Relaxed structures from a DFT study of these cases:
- the reaction O-H* + Hf(NEtMe)4 → O-Hf(NEtMe)3* + HNEtMe (Hf(NEtMe)4 = tetrakis(ethylmethylamido)hafnium) at a full inhibitor layer of acetic acid (bound by AcOH + OH* → C2H3O2* + H2O; 3.4 per nm²), less one molecule per cell, on amorphous SiO2 with 4.1 OH per nm²
- tetrakis(ethylmethylamido)hafnium adsorbed on a full inhibitor layer of acetic acid (bound by AcOH + OH* → C2H3O2* + H2O; 3.4 per nm²), less one molecule per cell, on amorphous SiO2 with 4.1 OH per nm²
- the reaction [C2H3O2]* + Hf(NEtMe)4 → NEtMe* + [C2H3O2]Hf(NEtMe)3 (Hf(NEtMe)4 = tetrakis(ethylmethylamido)hafnium) at a full inhibitor layer of acetic acid (bound by AcOH + OH* → C2H3O2* + H2O; 3.4 per nm²), less one molecule per cell, on amorphous SiO2 with 4.1 OH per nm²
- the reaction O-H* + Hf(NEtMe)4 → O-Hf(NEtMe)3* + HNEtMe (Hf(NEtMe)4 = tetrakis(ethylmethylamido)hafnium) at a full inhibitor layer of acetic acid (bound by AcOH + OH* → C2H3O2* + H2O; 3.4 per nm²) on amorphous SiO2 with 4.1 OH per nm²
- tetrakis(ethylmethylamido)hafnium adsorbed on a full inhibitor layer of acetic acid (bound by AcOH + OH* → C2H3O2* + H2O; 3.4 per nm²) on amorphous SiO2 with 4.1 OH per nm²
- the reaction [C2H3O2]* + Hf(NEtMe)4 → NEtMe* + [C2H3O2]Hf(NEtMe)3 (Hf(NEtMe)4 = tetrakis(ethylmethylamido)hafnium) at a full inhibitor layer of acetic acid (bound by AcOH + OH* → C2H3O2* + H2O; 3.4 per nm²) on amorphous SiO2 with 4.1 OH per nm²

They can include metastable forms and reference structures, such as a clean host or a free molecule. Learned potentials proposed many of the starting structures, and made any amorphous part.

A slab (C20H52HfN4O64Si29), relaxed in r2SCAN+rVV10 with the first 34 atoms held:
170
Lattice="12.0481 0 0 -0.1842 12.0409 0 0 0 30" pbc="T T F"
H 6.495 8.504 6
H 1.397 2.37 6.221
H 5.891 4.253 6.189
H 11.44 11.547 6.236
O 0.269 11.591 6.618
O 0.771 2.226 6.933
O 8.161 3.645 7.092
H 10.633 4.226 7.212
Si 6.606 3.958 7.436
Si 6.571 8.685 7.449
Si 0.771 0.764 7.654
O 7.192 10.182 7.744
H 2.94 4.14 7.884
Si 9.444 3.98 8.027
O 5.941 2.668 8.148
O 7.549 7.546 8.092
O 5.076 8.57 8.086
O 2.237 0.405 8.21
O 6.488 5.182 8.481
O 9.145 0.083 8.704
O 11.695 0.874 8.784
O 9.067 5.368 8.81
O 3.884 10.753 8.875
O 9.703 2.679 8.951
Si 7.654 6.183 8.968
Si 7.948 10.878 9.001
Si 3.326 0.06 9.346
Si 10.2 1.178 9.301
Si 4.285 9.267 9.312
O 8.806 9.659 9.647
O 2.968 8.441 9.835
O 6.863 11.426 10.101
O 5.329 9.28 10.562
O 2.308 11.819 10.685
Si 3.002 4.3 9.328
O 3.007 5.895 9.468
O 4.472 1.164 9.663
Si 5.352 2.523 9.657
O 4.371 3.749 9.987
O 1.793 3.584 10.137
O 7.306 6.465 10.517
Si 2.845 7.023 10.583
O 6.535 2.661 10.768
O 10.338 1.101 10.904
Si 9.197 9.483 11.22
O 1.414 6.773 11.304
O 10.679 10.014 11.503
O 11.744 3.279 11.565
O 4.134 7.041 11.587
Si 1.315 3.312 11.665
O 9.003 7.971 11.744
Si 7.106 11.493 11.71
O 9.049 3.182 11.757
Si 10.461 2.368 11.922
Si 4.972 8.406 11.922
Si 7.602 2.473 11.966
Si 7.663 7.083 11.958
Si 2.003 0.291 12.131
O 7.901 0.892 12.052
O 8.189 10.383 12.097
O 1.976 1.921 12.21
O 0.316 11.824 12.34
O 6.408 7.964 12.523
O 1.761 4.562 12.624
O 5.874 11.28 12.745
Si 1.222 6.095 12.78
Si 11.428 10.611 12.804
O 4.005 9.255 12.897
O 7.952 5.917 13.028
O 2.742 11.605 13.249
O 0.253 9.362 13.336
O 10.739 1.815 13.402
O 11.754 6.054 13.38
O 7.061 2.861 13.455
O 1.964 7.215 13.708
O 10.407 11.25 13.909
H 5.556 4.9 13.995
Si 3.352 10.284 13.968
H 5.148 6.566 14.361
Si 1.154 8.479 14.353
Si 5.89 11.382 14.383
Si 10.273 0.711 14.48
Si 8.542 5.691 14.511
O 9.221 4.229 14.553
O 8.697 1.019 14.73
O 6.128 0.881 14.824
Si 7.36 1.914 14.752
C 5.187 5.56 14.783
O 9.691 6.804 14.836
Si 11.272 6.503 14.875
O 2.274 9.502 14.898
O 7.139 10.46 14.926
O 4.525 10.77 14.954
H 4.193 5.256 15.102
H 9.515 3.883 15.418
O 0.075 7.801 15.368
O 1.6 5.061 15.638
H 2.093 0.554 15.74
O 7.419 5.91 15.674
H 9.414 9.473 15.673
O 11.056 0.861 15.883
H 3.608 1.455 15.878
H 2.07 2.318 15.886
O 11.466 5.341 16.042
C 6.117 5.558 15.952
O 7.266 2.779 16.149
C 2.573 1.409 16.223
C 7.647 10.512 16.194
H 8.141 8.453 16.297
C 0.66 4.909 16.38
C 8.629 9.421 16.428
H 10.664 1.518 16.475
H 11.484 10.181 16.48
H 4.188 8.012 16.861
O 9.352 2.952 16.951
O 7.317 11.361 16.983
O 5.813 5.324 17.085
H 0.655 11.269 17.104
H 5.063 0.357 17.232
C 8.152 2.864 17.156
H 0.884 9.511 17.232
H 4.587 9.665 17.291
C 0.15 10.32 17.291
H 9.047 9.5 17.427
C 2.498 1.264 17.742
H 0.151 3.312 17.668
C 0.693 4.259 17.719
H 2.161 7.101 17.657
C 4.351 8.686 17.72
H 6.426 8.057 17.914
H 1.446 1.194 18.046
H 1.72 4.074 18.016
C 4.647 0.295 18.243
H 2.896 2.182 18.21
N 3.208 0.12 18.269
H 0.18 4.884 18.45
C 7.518 2.851 18.494
H 6.685 3.554 18.503
C 5.542 8.197 18.541
N 3.122 8.79 18.495
C 2.442 7.518 18.638
C 11.508 10.319 18.642
H 7.111 1.849 18.655
H 10.761 11.132 18.678
H 4.971 11.498 18.738
H 4.941 1.211 18.784
H 10.94 9.38 18.767
H 5.333 7.237 19.015
H 3.057 6.76 19.144
H 1.525 7.639 19.224
H 8.247 3.087 19.263
H 5.784 8.923 19.321
Hf 2.433 10.524 19.331
N 0.42 10.464 19.717
H 3.412 1.3 20.624
C 11.823 10.478 21.012
H 11.109 11.312 21.101
H 1.836 0.77 21.22
H 3.818 8.561 21.175
H 11.254 9.552 21.192
N 3.271 10.592 21.196
C 2.876 0.951 21.508
C 3.868 9.431 21.831
H 0.514 10.576 21.808
H 4.927 9.602 22.079
C 3.328 11.738 22.084
H 2.881 1.752 22.249
H 4.375 11.954 22.358
H 3.354 9.182 22.773
H 2.824 11.484 23.033

A slab (C20H52HfN4O64Si29), relaxed in r2SCAN+rVV10 with the first 34 atoms held:
170
Lattice="12.0481 0 0 -0.1842 12.0409 0 0 0 30" pbc="T T F"
H 6.495 8.504 6
H 1.397 2.37 6.221
H 5.891 4.253 6.189
H 11.44 11.547 6.236
O 0.269 11.591 6.618
O 0.771 2.226 6.933
O 8.161 3.645 7.092
H 10.633 4.226 7.212
Si 6.606 3.958 7.436
Si 6.571 8.685 7.449
Si 0.771 0.764 7.654
O 7.192 10.182 7.744
H 2.94 4.14 7.884
Si 9.444 3.98 8.027
O 5.941 2.668 8.148
O 7.549 7.546 8.092
O 5.076 8.57 8.086
O 2.237 0.405 8.21
O 6.488 5.182 8.481
O 9.145 0.083 8.704
O 11.695 0.874 8.784
O 9.067 5.368 8.81
O 3.884 10.753 8.875
O 9.703 2.679 8.951
Si 7.654 6.183 8.968
Si 7.948 10.878 9.001
Si 3.326 0.06 9.346
Si 10.2 1.178 9.301
Si 4.285 9.267 9.312
O 8.806 9.659 9.647
O 2.968 8.441 9.835
O 6.863 11.426 10.101
O 5.329 9.28 10.562
O 2.308 11.819 10.685
Si 2.997 4.305 9.33
O 2.988 5.899 9.476
O 4.471 1.167 9.665
Si 5.352 2.527 9.66
O 4.368 3.754 9.982
O 1.792 3.598 10.153
O 7.302 6.476 10.508
Si 2.844 7.028 10.593
O 6.528 2.672 10.78
O 10.334 1.096 10.905
Si 9.21 9.492 11.214
O 1.418 6.783 11.335
O 10.699 10.013 11.484
O 11.742 3.27 11.572
O 4.138 7.04 11.586
Si 1.312 3.313 11.677
O 9.017 7.981 11.732
Si 7.112 11.495 11.71
O 9.05 3.182 11.76
Si 10.457 2.361 11.924
Si 7.682 7.086 11.944
Si 4.987 8.397 11.926
Si 7.598 2.485 11.978
Si 2.012 0.293 12.132
O 7.887 0.901 12.058
O 8.211 10.399 12.093
O 1.984 1.923 12.209
O 0.325 11.828 12.35
O 6.426 7.955 12.521
O 1.733 4.56 12.657
Si 1.21 6.099 12.805
Si 11.441 10.603 12.791
O 5.888 11.261 12.75
O 4.02 9.242 12.908
O 8.029 5.899 12.968
O 2.761 11.594 13.231
O 0.276 9.354 13.316
O 10.73 1.806 13.405
O 11.751 6.058 13.437
O 7.091 2.875 13.48
O 1.955 7.196 13.759
O 10.406 11.227 13.889
Si 3.363 10.28 13.965
Si 1.155 8.486 14.366
Si 5.893 11.39 14.384
Si 10.278 0.685 14.472
Si 8.534 5.728 14.484
O 9.181 4.264 14.649
O 8.703 0.991 14.74
O 6.135 0.894 14.803
Si 7.383 1.916 14.764
O 9.663 6.854 14.836
Si 11.247 6.548 14.916
O 2.278 9.512 14.904
O 7.142 10.477 14.96
O 4.526 10.779 14.958
H 1.739 2.4 15.062
H 3.342 1.685 15.26
H 1.898 0.665 15.382
O 7.156 5.996 15.367
O 0.054 7.853 15.389
H 9.522 3.988 15.518
C 2.309 1.649 15.616
H 9.443 9.639 15.774
O 11.083 0.799 15.864
O 11.388 5.418 16.109
O 7.312 2.727 16.203
O 1.574 5.229 16.176
C 7.596 10.567 16.24
H 8.232 8.552 16.402
H 10.736 1.478 16.459
C 8.65 9.553 16.519
H 5.101 4.936 16.725
C 0.513 5.104 16.728
C 7.05 5.748 16.69
H 11.538 10.084 16.674
H 5.133 6.684 16.793
H 4.804 0.854 16.863
O 9.424 2.797 16.965
H 0.751 11.257 16.993
O 7.168 11.384 17.019
C 2.215 1.912 17.112
C 8.233 2.702 17.192
C 5.634 5.787 17.157
H 2.564 2.939 17.309
H 1.163 1.866 17.414
O 8.018 5.5 17.371
C 0.172 10.444 17.443
H 3.823 8.708 17.483
H 9.042 9.683 17.523
H 4.414 10.356 17.565
H 0.853 9.63 17.699
C 4.398 1.137 17.838
N 2.959 0.984 17.939
H 4.701 2.178 18.04
H 11.59 3.821 18.118
C 0.273 4.631 18.123
H 6.221 8.735 18.109
H 5.593 5.742 18.242
C 4.183 9.484 18.184
H 10.668 11.642 18.329
C 7.646 2.532 18.544
H 4.909 0.508 18.584
H 7.307 1.494 18.625
H 1.202 4.314 18.586
H 6.775 3.174 18.662
H 11.873 5.451 18.69
C 11.448 10.933 18.657
C 5.468 9.003 18.855
H 2.22 7.913 19.021
N 3.121 9.827 19.111
H 10.909 10.084 19.115
H 8.391 2.743 19.304
Hf 2.287 11.688 19.374
H 5.294 8.123 19.477
H 5.885 9.79 19.486
N 0.26 11.566 19.639
C 2.542 8.669 19.759
H 3.662 2.309 20.316
H 1.654 8.956 20.335
H 10.972 0.723 20.494
H 3.228 8.166 20.456
C 11.548 12.021 20.784
N 3.173 0.455 21.108
C 3.614 1.825 21.298
H 11.01 11.193 21.273
H 0.342 0.44 21.523
H 4.639 1.834 21.707
H 1.699 2.701 21.796
H 2.924 10.622 22.051
C 2.71 2.657 22.206
H 3.088 3.678 22.299
C 3.193 11.66 22.274
H 4.246 11.659 22.595
H 2.586 11.971 23.136
H 2.65 2.234 23.21

A slab (C8H20O64Si29), relaxed in r2SCAN+rVV10 with the first 34 atoms held:
121
Lattice="12.0481 0 0 -0.1842 12.0409 0 0 0 27.5" pbc="T T F"
H 6.495 8.504 6
H 1.397 2.37 6.221
H 5.891 4.253 6.189
H 11.44 11.547 6.235
O 0.269 11.591 6.618
O 0.771 2.226 6.933
O 8.161 3.645 7.092
H 10.633 4.226 7.212
Si 6.606 3.958 7.436
Si 6.571 8.685 7.449
Si 0.771 0.764 7.654
O 7.192 10.182 7.743
H 2.94 4.14 7.884
Si 9.444 3.98 8.027
O 5.941 2.668 8.148
O 7.549 7.546 8.092
O 5.076 8.57 8.086
O 2.237 0.405 8.21
O 6.488 5.182 8.481
O 9.145 0.083 8.704
O 11.695 0.874 8.784
O 9.067 5.368 8.81
O 3.884 10.753 8.875
O 9.703 2.679 8.951
Si 7.654 6.183 8.968
Si 7.948 10.878 9
Si 3.326 0.06 9.347
Si 10.2 1.178 9.301
Si 4.285 9.267 9.312
O 8.806 9.659 9.647
O 2.968 8.441 9.835
O 6.863 11.426 10.101
O 5.329 9.28 10.562
O 2.308 11.819 10.685
Si 3.01 4.296 9.326
O 3.031 5.893 9.448
O 4.47 1.162 9.657
Si 5.353 2.515 9.655
O 4.373 3.742 9.99
O 1.795 3.603 10.145
O 7.314 6.455 10.523
Si 2.863 7.018 10.561
O 6.532 2.631 10.765
O 10.321 1.096 10.905
O 1.411 6.789 11.247
Si 9.198 9.481 11.22
O 11.718 3.277 11.525
O 10.673 10.02 11.521
O 4.139 7.027 11.576
O 9.021 3.179 11.746
Si 1.285 3.311 11.659
O 9.01 7.966 11.738
Si 7.097 11.477 11.713
Si 10.437 2.374 11.91
Si 4.974 8.398 11.917
Si 7.585 2.454 11.975
Si 7.674 7.077 11.964
Si 1.991 0.284 12.135
O 7.889 0.872 12.091
O 8.178 10.364 12.093
O 1.95 1.92 12.204
O 0.308 11.814 12.361
O 6.406 7.946 12.524
O 1.683 4.58 12.627
Si 1.159 6.125 12.704
O 5.859 11.23 12.73
Si 11.381 10.634 12.841
O 3.979 9.229 12.881
O 7.992 5.929 13.046
O 11.676 6.166 13.258
O 2.732 11.593 13.253
O 10.711 1.86 13.397
O 7.032 2.855 13.45
O 0.177 9.374 13.414
O 1.908 7.183 13.702
O 10.332 11.303 13.898
H 5.595 4.872 14.032
Si 3.342 10.261 13.96
H 5.011 6.496 14.358
Si 1.116 8.463 14.367
Si 5.891 11.34 14.37
Si 10.286 0.774 14.512
Si 8.511 5.696 14.556
O 9.093 4.202 14.691
O 6.141 0.84 14.776
Si 7.325 1.929 14.768
C 5.164 5.511 14.805
Si 11.295 6.451 14.824
O 8.725 1.127 14.852
O 9.716 6.736 14.931
O 2.265 9.467 14.887
O 7.167 10.445 14.906
O 4.526 10.721 14.943
H 4.209 5.114 15.138
O 0.079 7.736 15.401
H 9.2 3.883 15.622
O 11.773 5.088 15.599
O 7.366 6.041 15.666
H 9.451 9.603 15.712
O 11.203 0.862 15.82
C 6.087 5.653 15.972
O 7.035 2.812 16.119
H 11.417 1.724 16.217
C 7.592 10.513 16.206
H 8.272 8.526 16.435
C 8.683 9.537 16.482
C 11.658 4.547 16.838
O 11.889 3.378 16.994
O 7.104 11.281 16.994
O 5.783 5.509 17.121
C 7.758 3.006 17.241
O 8.912 3.382 17.191
H 9.102 9.721 17.467
H 10.24 5.872 17.692
C 11.243 5.497 17.913
H 11.918 6.355 17.938
H 6.684 1.69 18.477
C 6.993 2.738 18.482
H 6.091 3.35 18.471
H 11.23 4.989 18.872
H 7.598 2.959 19.355

A slab (C8H20O64Si29), relaxed in r2SCAN+rVV10 with the first 34 atoms held:
121
Lattice="12.0481 0 0 -0.1842 12.0409 0 0 0 27.5" pbc="T T F"
H 6.495 8.504 6
H 1.397 2.37 6.221
H 5.891 4.253 6.189
H 11.44 11.547 6.235
O 0.269 11.591 6.618
O 0.771 2.226 6.933
O 8.161 3.645 7.092
H 10.633 4.226 7.212
Si 6.606 3.958 7.436
Si 6.571 8.685 7.449
Si 0.771 0.764 7.654
O 7.192 10.182 7.743
H 2.94 4.14 7.884
Si 9.444 3.98 8.027
O 5.941 2.668 8.148
O 7.549 7.546 8.092
O 5.076 8.57 8.086
O 2.237 0.405 8.21
O 6.488 5.182 8.481
O 9.145 0.083 8.704
O 11.695 0.874 8.784
O 9.067 5.368 8.81
O 3.884 10.753 8.875
O 9.703 2.679 8.951
Si 7.654 6.183 8.968
Si 7.948 10.878 9
Si 3.326 0.06 9.347
Si 10.2 1.178 9.301
Si 4.285 9.267 9.312
O 8.806 9.659 9.647
O 2.968 8.441 9.835
O 6.863 11.426 10.101
O 5.329 9.28 10.562
O 2.308 11.819 10.685
Si 3.006 4.297 9.326
O 3.02 5.893 9.448
O 4.469 1.162 9.659
Si 5.352 2.517 9.656
O 4.37 3.744 9.987
O 1.793 3.601 10.145
O 7.312 6.459 10.518
Si 2.86 7.019 10.562
O 6.526 2.636 10.771
O 10.319 1.096 10.906
Si 9.201 9.487 11.218
O 1.407 6.794 11.25
O 11.715 3.273 11.523
O 10.677 10.029 11.516
O 4.139 7.024 11.572
Si 1.282 3.311 11.659
O 9.017 7.973 11.73
Si 7.1 11.482 11.713
O 9.017 3.183 11.751
Si 10.431 2.375 11.909
Si 4.981 8.387 11.917
Si 7.579 2.461 11.982
Si 7.686 7.076 11.954
Si 1.997 0.286 12.136
O 7.887 0.879 12.088
O 8.182 10.371 12.093
O 1.951 1.922 12.205
O 0.314 11.817 12.369
O 6.417 7.938 12.52
O 1.667 4.581 12.628
Si 1.151 6.127 12.706
O 5.867 11.237 12.74
Si 11.384 10.636 12.838
O 3.988 9.227 12.878
O 8.053 5.916 13.006
O 11.666 6.174 13.265
O 2.741 11.594 13.252
O 10.7 1.873 13.403
O 0.174 9.373 13.415
O 7.036 2.853 13.463
O 1.902 7.183 13.703
O 10.334 11.306 13.893
Si 3.348 10.257 13.954
Si 1.114 8.464 14.366
Si 5.892 11.346 14.378
Si 10.281 0.774 14.506
Si 8.499 5.728 14.539
O 6.138 0.842 14.802
O 8.715 1.101 14.846
Si 7.328 1.93 14.776
O 9.02 4.229 14.755
Si 11.292 6.456 14.833
O 2.266 9.468 14.883
O 7.179 10.458 14.92
O 4.531 10.711 14.945
O 9.711 6.746 14.951
O 7.151 6.213 15.377
O 0.081 7.74 15.409
O 11.761 5.086 15.597
H 9.213 3.89 15.661
O 11.198 0.853 15.818
H 8.734 8.74 15.952
H 11.411 1.709 16.225
O 7.081 2.777 16.169
H 9.643 10.219 16.16
C 7.554 10.507 16.23
C 8.76 9.676 16.507
C 7.061 6.277 16.72
H 5.704 7.914 16.73
C 11.726 4.549 16.846
H 4.942 6.338 16.783
O -0.043 3.389 16.991
O 6.955 11.171 17.038
O 9.074 3.093 17.143
C 7.892 2.845 17.246
C 5.786 6.916 17.165
O 7.93 5.853 17.445
H 8.851 9.503 17.576
H 10.244 5.701 17.808
C 11.31 5.485 17.931
H 11.855 6.428 17.859
H 5.75 6.972 18.249
H 6.869 1.542 18.537
C 7.178 2.591 18.525
H 6.272 3.195 18.564
H 11.466 5.02 18.899
H 7.826 2.807 19.368

A slab (C20H52HfN4O64Si29), relaxed in r2SCAN+rVV10 with the first 34 atoms held:
170
Lattice="12.0481 0 0 -0.1842 12.0409 0 0 0 30" pbc="T T F"
H 6.495 8.504 6
H 1.397 2.37 6.221
H 5.891 4.253 6.189
H 11.44 11.547 6.236
O 0.269 11.591 6.618
O 0.771 2.226 6.933
O 8.161 3.645 7.092
H 10.633 4.226 7.212
Si 6.606 3.958 7.436
Si 6.571 8.685 7.449
Si 0.771 0.764 7.654
O 7.192 10.182 7.744
H 2.94 4.14 7.884
Si 9.444 3.98 8.027
O 5.941 2.668 8.148
O 7.549 7.546 8.092
O 5.076 8.57 8.086
O 2.237 0.405 8.21
O 6.488 5.182 8.481
O 9.145 0.083 8.704
O 11.695 0.874 8.784
O 9.067 5.368 8.81
O 3.884 10.753 8.875
O 9.703 2.679 8.951
Si 7.654 6.183 8.968
Si 7.948 10.878 9.001
Si 3.326 0.06 9.346
Si 10.2 1.178 9.301
Si 4.285 9.267 9.312
O 8.806 9.659 9.647
O 2.968 8.441 9.835
O 6.863 11.426 10.101
O 5.329 9.28 10.562
O 2.308 11.819 10.685
Si 3.011 4.3 9.324
O 3.029 5.895 9.464
O 4.472 1.16 9.656
Si 5.354 2.512 9.657
O 4.371 3.739 9.993
O 1.782 3.611 10.121
O 7.296 6.469 10.51
Si 2.851 7.025 10.571
O 6.532 2.619 10.774
O 10.326 1.096 10.906
Si 9.189 9.491 11.225
O 1.392 6.806 11.253
O 11.712 3.283 11.516
Si 1.278 3.316 11.635
O 4.122 7.037 11.593
O 10.643 10.062 11.555
O 9.015 7.967 11.728
Si 7.088 11.477 11.715
O 9.024 3.17 11.755
Si 10.444 2.366 11.922
Si 7.67 7.09 11.94
Si 4.967 8.406 11.926
Si 7.593 2.438 11.979
Si 1.985 0.29 12.129
O 7.908 0.86 12.097
O 8.143 10.342 12.098
O 1.952 1.926 12.157
O 0.3 11.834 12.359
O 6.403 7.941 12.522
O 1.684 4.588 12.6
Si 1.144 6.123 12.704
O 5.846 11.26 12.734
O 3.977 9.251 12.88
Si 11.364 10.675 12.871
O 7.992 5.909 12.988
O 11.666 6.113 13.288
O 2.72 11.606 13.253
O 10.734 1.878 13.412
O 0.158 9.394 13.414
O 7.042 2.829 13.457
H 5.486 5.156 13.668
O 1.876 7.189 13.706
Si 3.335 10.278 13.963
O 10.363 11.355 13.962
H 2.466 2.701 14.384
H 4.08 5.968 14.423
Si 1.096 8.484 14.362
Si 5.902 11.314 14.378
Si 8.476 5.68 14.502
Si 10.374 0.843 14.608
C 5.043 5.498 14.606
O 9.091 4.2 14.657
O 6.246 0.792 14.838
Si 7.37 1.935 14.787
Si 11.247 6.474 14.823
H 0.796 2.923 14.937
O 9.663 6.737 14.905
O 2.255 9.475 14.881
O 7.155 10.358 14.862
O 4.51 10.758 14.944
O 8.795 1.209 14.951
H 4.913 4.608 15.228
C 1.839 2.918 15.257
C 5.952 6.46 15.296
O 0.04 7.753 15.383
H 3.948 1.551 15.483
O 7.23 5.961 15.521
H 9.243 3.903 15.578
H 2.097 3.951 15.568
O 11.657 5.147 15.714
O 5.661 7.544 15.704
H 9.35 9.451 15.811
O 11.264 1.027 15.893
O 6.921 2.862 16.09
C 7.411 10.25 16.198
N 2.079 1.956 16.309
H 8.125 8.284 16.298
H 11.569 10.721 16.405
C 3.515 1.818 16.46
C 8.508 9.288 16.485
H 3.958 2.807 16.705
C 11.537 4.787 16.997
H 0.737 9.6 17.045
O 6.787 10.881 17.013
C 7.494 3.435 17.136
O 8.697 3.64 17.207
O 11.731 3.634 17.312
C -0.011 10.355 17.32
H 3.366 11.866 17.279
H 9.472 11.89 17.364
H 5.06 0.703 17.456
C 3.973 0.808 17.49
Hf 0.513 1.359 17.532
H 8.815 9.377 17.523
H 9.978 2.092 17.741
H 10.138 6.206 17.718
H 5.799 4.52 17.781
H 11.818 6.719 17.855
H 11.26 9.835 17.899
H 2.29 3.702 18.013
C 11.149 5.862 17.958
N 0.625 11.436 18.054
C 6.519 3.812 18.197
C 9.526 0.242 18.368
H 8.456 0.403 18.542
H 3.671 1.102 18.497
N 10.304 1.484 18.49
H 5.948 2.933 18.501
H 2.248 10.22 18.584
H 7.031 4.259 19.044
H 11.169 5.478 18.974
C 2.175 3.456 19.07
C 1.518 10.891 19.067
H 9.71 11.543 19.077
N 1.402 2.241 19.229
H 3.188 3.347 19.5
H 2.096 11.703 19.505
H 1.72 4.329 19.565
C 9.989 2.213 19.74
H 8.988 2.655 19.653
H 10.708 3.031 19.812
H 0.321 9.217 19.798
C 0.809 10.117 20.177
C 1.471 1.778 20.6
H 0.872 0.87 20.694
H 0.045 10.734 20.656
H 2.511 1.476 20.84
H 1.526 9.806 20.941
H 9.21 0.632 21.007
C 10.034 1.345 20.983
H 10.969 0.79 21.051
H 0.05 3.188 21.465
C 1.039 2.777 21.675
H 1.738 3.611 21.752
H 9.952 1.974 21.87
H 1.002 2.287 22.651

A slab (C17H43HfN3O64Si29), relaxed in r2SCAN+rVV10 with the first 34 atoms held:
157
Lattice="12.0481 0 0 -0.1842 12.0409 0 0 0 30" pbc="T T F"
H 6.495 8.504 6
H 1.397 2.37 6.221
H 5.891 4.253 6.189
H 11.44 11.547 6.235
O 0.269 11.591 6.618
O 0.771 2.226 6.933
O 8.161 3.645 7.092
H 10.633 4.226 7.212
Si 6.606 3.958 7.436
Si 6.571 8.685 7.449
Si 0.771 0.764 7.654
O 7.192 10.182 7.744
H 2.94 4.14 7.884
Si 9.444 3.98 8.027
O 5.941 2.668 8.148
O 7.549 7.546 8.092
O 5.076 8.57 8.086
O 2.237 0.405 8.21
O 6.488 5.182 8.481
O 9.145 0.083 8.704
O 11.695 0.874 8.784
O 9.067 5.368 8.81
O 3.884 10.753 8.875
O 9.703 2.679 8.951
Si 7.654 6.183 8.968
Si 7.948 10.878 9.001
Si 3.326 0.06 9.346
Si 10.2 1.178 9.301
Si 4.285 9.267 9.312
O 8.806 9.659 9.647
O 2.968 8.441 9.835
O 6.863 11.426 10.101
O 5.329 9.28 10.562
O 2.308 11.819 10.685
Si 3.011 4.296 9.327
O 3.052 5.893 9.442
O 4.474 1.158 9.659
Si 5.355 2.513 9.655
O 4.369 3.734 9.995
O 1.789 3.622 10.152
O 7.314 6.459 10.519
Si 2.871 7.016 10.554
O 6.54 2.638 10.757
O 10.316 1.084 10.907
O 1.41 6.785 11.22
Si 9.196 9.49 11.22
O 11.718 3.247 11.542
O 10.668 10.041 11.513
O 4.138 7.029 11.58
Si 1.282 3.31 11.663
O 9.019 7.972 11.737
Si 7.09 11.478 11.715
O 9.033 3.166 11.762
Si 10.439 2.343 11.937
Si 4.978 8.397 11.922
Si 7.588 2.457 11.971
Si 7.684 7.082 11.953
Si 1.99 0.29 12.132
O 7.879 0.874 12.092
O 8.168 10.362 12.094
O 1.971 1.929 12.203
O 0.297 11.847 12.354
O 6.412 7.936 12.522
O 1.65 4.587 12.636
Si 1.131 6.134 12.675
O 5.85 11.24 12.731
Si 11.375 10.66 12.831
O 3.986 9.235 12.879
O 8.009 5.918 13.018
O 11.632 6.216 13.191
O 2.715 11.585 13.251
O 10.71 1.834 13.428
O 7.025 2.874 13.439
O 0.197 9.402 13.379
H 5.456 5.236 13.725
O 1.88 7.18 13.683
O 10.33 11.301 13.901
Si 3.342 10.26 13.959
Si 1.109 8.479 14.339
Si 5.873 11.36 14.373
Si 8.5 5.657 14.53
Si 10.263 0.761 14.562
H 4.094 6.046 14.553
O 9.128 4.183 14.665
C 5.054 5.554 14.689
O 6.105 0.869 14.766
O 8.685 1.123 14.84
Si 7.304 1.94 14.751
Si 11.265 6.493 14.758
O 9.687 6.712 14.942
O 2.27 9.453 14.878
O 7.153 10.481 14.917
O 4.506 10.752 14.947
H 3.193 1.636 15.017
H 1.551 2.298 15.074
H 4.938 4.646 15.287
C 6.01 6.472 15.374
O 0.042 7.765 15.354
O 11.819 5.129 15.496
H 9.249 3.831 15.577
O 7.266 5.921 15.562
C 2.466 2.156 15.654
O 5.766 7.563 15.799
H 9.398 9.661 15.834
O 11.072 0.888 15.91
H 2.873 3.162 15.862
O 6.991 2.834 16.103
C 7.496 10.517 16.24
H 0.088 10.599 16.193
H 8.182 8.545 16.447
C 8.585 9.554 16.554
C 11.774 4.542 16.69
H 4.19 0.708 16.792
O 0.051 3.379 16.759
N 2.217 1.406 16.878
O 6.949 11.26 17.016
C 7.695 3.156 17.19
O 8.894 3.366 17.159
C 0.12 10.204 17.213
H 11.347 9.482 17.296
H 1.062 9.642 17.322
C 3.477 1.097 17.532
Hf 0.271 1.164 17.475
H 8.942 9.716 17.567
H 10.348 5.781 17.662
C 11.349 5.382 17.845
H 3.928 2.034 17.912
H -0.021 6.233 17.941
H 5.975 3.862 18.201
N 0.033 11.28 18.176
H 2.804 11.182 18.295
C 6.847 3.242 18.41
H 6.476 2.24 18.642
C 3.361 0.097 18.665
H 11.346 4.783 18.751
H 4.159 11.972 19.113
H 7.412 3.639 19.247
N 11.94 1.94 19.339
H 2.683 0.441 19.45
H 10.08 1.032 19.436
H 10.82 9.065 19.393
H 1.81 2.754 19.528
C 0.119 10.781 19.535
H 1.021 10.153 19.641
H 9.671 3.489 19.67
H 10.042 10.564 19.913
C 10.954 9.969 19.991
C 10.726 1.649 20.074
C 0.89 2.645 20.11
H 0.253 11.63 20.208
H 0.58 3.658 20.409
C 9.941 2.877 20.531
H 10.954 1.031 20.962
H 1.148 2.107 21.038
H 9.026 2.574 21.045
H 11.073 9.657 21.031
H 10.519 3.488 21.226
